Relaxed structures from a DFT study of the aqueous cleavage of the Si-O bond of Si(OH)2F-OSiH3 (a cluster model of SiO2) by HF with H3O⁺; 3 further explicit waters, its parts already together

They can include metastable forms and fragments. Learned potentials proposed many of the starting structures.

The reactants' complex (2 F, 15 H, 7 O and 2 Si atoms, charge +1, singlet), relaxed in B3LYP-D4 in a continuum of water:
26
pbc="F F F"
O 0.824 -0.91 -1.035
Si 0.355 -1.854 0.189
O -1.275 -1.725 0.303
F 0.69 -3.371 -0.2
O 1.106 -1.523 1.561
Si 1.441 -0.686 2.947
F -2.33 1.076 -2.507
O -0.381 2.021 1.032
O -0.581 -0.331 -3.278
O -2.276 0.728 0.035
O 1.897 1.413 -0.383
H 1.288 -0.045 -0.833
H -1.778 -2.305 0.899
H 2.282 0.483 2.605
H 2.172 -1.598 3.854
H 0.173 -0.245 3.57
H -0.056 -0.615 -2.484
H 0.452 1.893 0.515
H -0.53 2.979 1.071
H -1.489 1.311 0.433
H -0.931 -1.145 -3.678
H -1.559 0.436 -2.872
H -2.33 0.9 -0.955
H -1.999 -0.228 0.146
H 2.682 1.351 0.186
H 2.154 1.99 -1.12

The products' complex (2 F, 15 H, 7 O and 2 Si atoms, charge +1, singlet), relaxed in B3LYP-D4 in a continuum of water:
26
pbc="F F F"
O -0.149 2.187 -0.161
Si -1.285 2.346 0.976
O -1.377 1.146 2.034
F -1.097 3.706 1.793
O -0.061 -1.089 1.289
Si 0.244 -2.419 2.255
F -2.669 2.56 0.205
O -1.735 -1.141 -0.92
O 1.785 0.426 0.1
O 1.82 -0.298 -2.569
O -0.617 0.609 -2.321
H -0.492 1.354 -1.673
H -0.953 0.272 1.821
H -1.08 -2.892 2.712
H 0.933 -3.471 1.469
H 1.087 -2.03 3.411
H 0.712 -0.614 0.869
H -1.204 -1.171 -0.089
H -2.629 -0.872 -0.653
H 0.666 1.623 0.013
H 2.64 0.598 0.525
H 1.975 0.139 -0.824
H 2.396 0.161 -3.202
H 1.894 -1.243 -2.786
H -1.121 -0.138 -1.766
H 0.314 0.251 -2.508

An intermediate (2 F, 15 H, 7 O and 2 Si atoms, charge +1, singlet), relaxed in B3LYP-D4 in a continuum of water:
26
pbc="F F F"
O 0.595 1.669 0.31
Si 1.263 0.264 0.98
O 0.22 -0.973 1.482
F 1.214 -0.431 -0.599
O 2.901 0.066 1.062
Si 4.073 -0.552 0.082
F 1.225 0.96 2.533
O -1.888 -1.537 0.161
O -3.294 0.675 0.497
O -1.461 1.553 -1.193
O -0.915 -0.815 -2.157
H -0.611 1.641 -0.607
H -0.003 -0.937 2.426
H 4.16 0.203 -1.192
H 5.358 -0.423 0.81
H 3.826 -1.985 -0.213
H -2.215 1.335 -0.56
H -2.509 -0.769 0.36
H -1.029 -1.358 0.711
H -1.617 -1.415 -0.803
H -3.278 1.064 1.388
H -4.226 0.686 0.219
H -1.321 0.714 -1.737
H 0.467 2.385 0.953
H 0.023 -0.819 -1.866
H -0.956 -1.2 -3.047

An intermediate (2 F, 15 H, 7 O and 2 Si atoms, charge +1, singlet), relaxed in B3LYP-D4 in a continuum of water:
26
pbc="F F F"
O -0.691 1.924 -0.036
Si -0.752 1.656 1.613
O -1.787 0.592 2.334
F 0.485 2.279 2.467
O 0.316 0.161 1.299
Si -0.019 -1.467 1.643
F -1.714 3.003 1.892
O -2.231 -1.446 -1.897
O 2.517 0.671 0.244
O 2.032 -0.691 -2.075
O -0.381 0.317 -2.02
H -0.468 0.928 -1.209
H -2.609 0.959 2.69
H -1.247 -1.886 0.943
H 1.155 -2.185 1.1
H -0.12 -1.671 3.1
H 1.262 0.372 0.875
H -2.302 -1.974 -2.709
H -2.103 -2.092 -1.183
H -1.154 2.72 -0.342
H 3.267 0.319 0.75
H 2.503 0.173 -0.608
H 2.517 -0.482 -2.891
H 2.078 -1.658 -1.985
H -1.094 -0.42 -1.959
H 0.539 -0.102 -2.036
